Relaxed structures from a DFT study of interstitial F in amorphous In-Ga-Zn oxide (In:Ga:Zn = 1:3:6)

They can include metastable forms and reference structures, such as a clean host or a free molecule. Learned potentials proposed many of the starting structures, and made any amorphous part.

A periodic cell (FGa21In7O84Zn42, charge -1), relaxed in r2SCAN:
155
Lattice="12.5908 0 0 0 12.5908 0 0 0 12.5908" pbc="T T T"
O 7.588 7.307 0.148
O 2.718 7.526 0.158
Zn 1.497 0.413 0.31
Ga 1.249 6.495 0.417
O 11.141 4.261 0.637
O 10.688 9.26 0.667
Zn 0.262 3.405 0.959
Zn 10.712 7.297 1.059
Ga 11.757 10.729 1.113
O 7.707 0.291 1.234
Ga 9.494 0.796 1.192
O 1.574 4.918 1.304
Zn 8.963 10.213 1.316
Zn 4.67 10.951 1.403
O 10.279 11.769 1.419
O 3.809 2.203 1.535
Ga 6.485 3.309 1.53
O 8.269 4.031 1.483
O 5.4 9.078 1.51
O 0.016 7.061 1.739
O 5.734 4.98 1.765
In 7.559 6.098 1.776
O 2.902 10.222 1.788
In 3.488 8.282 1.925
Zn 2.902 3.752 2.04
O 1.802 0.181 2.299
O 9.494 6.581 2.31
Zn 10.017 3.815 2.444
O 9.896 1.824 2.674
O 0.092 10.339 2.65
Zn 6.736 0.462 2.909
O 1.004 3.074 2.87
O 5.006 12.13 2.89
Zn 3.635 0.988 2.975
Zn 0.297 5.234 2.958
O 8.08 10.135 3.041
Ga 1.784 10.989 3.005
O 6.449 2.362 3.079
O 3.395 6.768 3.245
Zn 12.479 8.474 3.227
Zn 6.506 8.973 3.199
Zn 0.628 1.294 3.301
Zn 4.879 5.588 3.394
O 6.701 7.015 3.523
O 11.17 4.724 3.634
O 3.68 3.961 3.858
Ga 10.182 6.248 4.01
Ga 10.17 1.119 4.333
O 10.939 7.922 4.27
O 1.48 8.48 4.353
O 11.967 0.996 4.603
Ga 8.373 11 4.629
O 7.378 0.001 4.711
In 5.346 2.932 4.722
Zn 1.962 3.666 4.685
Ga 2.298 6.919 4.745
O 5.415 9.562 4.67
O 2.514 11.146 4.682
O 8.783 5.255 4.824
O 1.106 5.478 4.825
O 4.154 1.164 4.924
In 4.637 11.471 4.874
O 9.985 11.92 4.963
Ga 7.213 6.126 5.08
O 5.741 5.004 5.192
O 9.332 2.152 5.62
Zn 1.627 9.803 5.836
O 12.283 10.141 5.947
Ga 7.836 1.162 6.138
O 1.673 2.46 6.096
F 10.823 6.112 6.077
O 7.981 9.959 6.074
Zn 12.37 2.074 6.162
Zn 9.773 4.107 6.176
O 3.287 6.751 6.249
Ga 11.344 11.656 6.249
In 11.314 8.309 6.278
Zn 6.237 8.905 6.273
O 6.483 2.386 6.402
O 7.201 7.14 6.592
Zn 4.528 5.288 6.668
Zn 0.124 5.524 6.669
O 11.597 3.7 6.857
O 5.029 11.825 6.882
In 4.029 1.222 7.092
O 12.204 0.385 7.188
O 0.214 7.392 7.305
O 3.953 3.477 7.405
O 9.693 8.261 7.647
O 2.355 9.305 7.607
O 8.067 0.267 7.721
Zn 2.035 3.384 7.728
Ga 8.864 9.946 7.673
Ga 3.52 7.694 7.847
O 4.99 8.854 7.758
O 10.363 11.021 7.77
O 9.093 5.07 7.921
Ga 8.507 6.841 7.884
Zn 3.676 10.732 7.989
O 2.65 12.495 7.96
Zn 6.445 2.866 8.303
Ga 0.977 0.344 8.417
O 0.984 4.877 8.418
O 4.518 6.122 8.433
Zn 12.123 3.453 8.703
In 6.331 12.187 8.666
O 5.257 1.408 8.832
Zn 0.884 8.415 8.754
O 7.55 10.171 8.938
O 1.008 2.107 9.065
Zn 4.216 4.235 9.28
O 8.123 2.684 9.394
Zn 5.872 9.238 9.438
Ga 11.093 11.546 9.412
Zn 8.863 0.929 9.454
Ga 9.223 4.151 9.495
O 7.736 7.147 9.527
O 2.456 7.32 9.519
O 6.063 4.377 9.641
O 4.907 10.991 9.581
O 0.357 11.601 9.566
Zn 5.956 6.426 9.67
O 10.709 0.701 9.779
Ga 1.749 5.635 9.939
O 10.95 3.785 10.167
O 2.757 4.15 10.474
O 0.177 8.947 10.46
O 10.262 10.358 10.52
Zn 8.409 10.579 10.649
O 7.568 12.459 10.594
Zn 1.941 2.401 10.804
O 5.275 8.061 10.853
Zn 3.842 11.79 10.937
Zn 6.943 3.389 11.008
Ga 0.97 10.506 10.978
O 8.525 4.701 11.145
Zn 3.311 8.343 11.061
O 2.739 10.205 11.085
Zn 11.389 1.755 11.223
Zn 8.551 6.707 11.23
Zn 11.021 8.735 11.233
O 0.612 5.924 11.361
O 2.908 0.837 11.539
Zn 11.401 5.242 11.498
O 10.446 6.939 11.664
O 0.476 2.034 12.183
O 9.769 1.763 12.284
Ga 6.967 12.154 12.312
Zn 6.322 8.672 12.417
O 7.581 10.325 12.415
Zn 4.511 1.5 12.514
O 6.179 2.517 12.473
Zn 9.395 3.623 12.505
O 0.343 11.434 12.465
O 5.141 12.124 12.5

A periodic cell (FGa21In7O84Zn42, charge -1), relaxed in HSE06:
155
Lattice="12.5908 0 0 0 12.5908 0 0 0 12.5908" pbc="T T T"
O 7.565 7.272 0.14
O 2.719 7.523 0.164
Zn 1.506 0.417 0.311
Ga 1.252 6.49 0.419
O 11.146 4.264 0.631
O 10.699 9.265 0.667
Zn 0.271 3.412 0.942
Zn 10.717 7.298 1.056
Ga 11.764 10.729 1.112
O 7.708 0.276 1.233
Ga 9.489 0.791 1.201
O 1.58 4.917 1.298
Zn 8.973 10.223 1.322
Zn 4.678 10.948 1.426
O 10.291 11.773 1.411
O 3.764 2.181 1.53
Ga 6.496 3.325 1.532
O 8.274 4.04 1.494
O 5.406 9.074 1.514
O 0.022 7.06 1.735
O 5.746 4.989 1.772
In 7.564 6.101 1.782
O 2.915 10.207 1.811
In 3.504 8.276 1.907
Zn 2.905 3.75 2.047
O 1.795 0.171 2.308
O 9.484 6.609 2.31
Zn 10.022 3.796 2.452
O 0.099 10.333 2.643
O 9.878 1.81 2.686
Zn 6.738 0.47 2.915
O 1.002 3.083 2.865
O 5.009 12.127 2.914
Zn 3.638 0.984 2.985
Zn 0.3 5.234 2.959
Ga 1.784 10.983 3.003
O 6.418 2.365 3.066
O 8.096 10.133 3.052
O 3.41 6.795 3.25
Zn 12.477 8.472 3.233
Zn 6.517 8.973 3.207
Zn 0.626 1.304 3.294
Zn 4.884 5.597 3.398
O 6.714 7.012 3.525
O 11.163 4.742 3.617
O 3.691 3.963 3.858
Ga 10.173 6.254 3.999
Ga 10.169 1.11 4.343
O 10.939 7.914 4.282
O 1.465 8.47 4.369
O 11.962 1.017 4.59
Ga 8.385 11.003 4.634
O 7.426 0.02 4.699
In 5.35 2.937 4.721
Zn 1.967 3.671 4.681
Ga 2.304 6.922 4.741
O 5.428 9.572 4.672
O 2.512 11.134 4.68
O 8.785 5.262 4.822
O 1.117 5.482 4.819
O 4.162 1.178 4.934
In 4.616 11.454 4.876
O 10.003 11.911 4.967
Ga 7.215 6.122 5.08
O 5.742 5.007 5.192
O 9.343 2.147 5.628
Zn 1.607 9.797 5.838
O 12.264 10.127 5.975
Ga 7.84 1.175 6.136
O 1.672 2.466 6.089
F 10.82 6.105 6.08
O 7.986 9.974 6.079
Zn 12.373 2.068 6.158
Zn 9.778 4.109 6.18
O 3.283 6.752 6.248
In 11.309 8.294 6.281
Zn 6.244 8.908 6.275
Ga 11.334 11.642 6.269
O 6.507 2.414 6.383
O 7.215 7.141 6.584
Zn 4.517 5.285 6.665
Zn 0.124 5.525 6.67
O 11.602 3.696 6.859
O 5.017 11.824 6.867
In 4.021 1.216 7.081
O 12.204 0.375 7.181
O 0.193 7.389 7.316
O 3.943 3.471 7.403
O 9.687 8.261 7.635
O 2.36 9.301 7.605
O 8.046 0.279 7.719
Zn 2.026 3.372 7.729
Ga 8.862 9.943 7.676
Ga 3.523 7.694 7.841
O 4.989 8.849 7.755
O 10.348 11.029 7.784
O 9.09 5.069 7.928
Ga 8.508 6.838 7.882
O 2.638 12.506 7.942
Zn 3.665 10.742 7.988
Zn 6.447 2.862 8.293
Ga 0.97 0.344 8.412
O 0.986 4.875 8.419
O 4.519 6.126 8.427
In 6.322 12.189 8.65
Zn 12.121 3.463 8.704
O 5.257 1.401 8.794
Zn 0.893 8.41 8.752
O 7.548 10.172 8.935
O 1.001 2.101 9.061
Zn 4.213 4.243 9.268
O 8.117 2.687 9.394
Zn 5.857 9.256 9.431
Ga 11.089 11.546 9.42
Zn 8.848 0.929 9.453
Ga 9.216 4.148 9.497
O 7.741 7.132 9.523
O 2.459 7.311 9.515
O 6.055 4.374 9.636
O 4.903 11.01 9.568
O 0.351 11.612 9.57
Zn 5.955 6.428 9.668
O 10.693 0.693 9.79
Ga 1.749 5.63 9.937
O 10.942 3.796 10.161
O 2.753 4.146 10.46
O 0.177 8.961 10.452
O 10.257 10.355 10.515
Zn 8.407 10.586 10.642
O 7.554 12.454 10.595
Zn 1.942 2.39 10.798
O 5.276 8.075 10.848
Zn 6.934 3.398 11.005
Ga 0.97 10.511 10.974
Zn 3.85 11.779 10.954
O 8.525 4.689 11.147
Zn 3.307 8.335 11.058
O 2.735 10.203 11.078
Zn 11.379 1.747 11.233
Zn 8.553 6.694 11.231
Zn 11.028 8.74 11.234
O 0.621 5.925 11.362
O 2.919 0.836 11.539
Zn 11.405 5.251 11.489
O 10.445 6.944 11.662
O 0.476 2.029 12.18
O 9.773 1.766 12.306
Ga 6.969 12.139 12.314
Zn 6.329 8.66 12.421
O 7.589 10.32 12.413
Zn 4.518 1.498 12.53
O 6.174 2.538 12.482
Zn 9.401 3.629 12.514
O 0.354 11.427 12.469
O 5.148 12.115 12.513
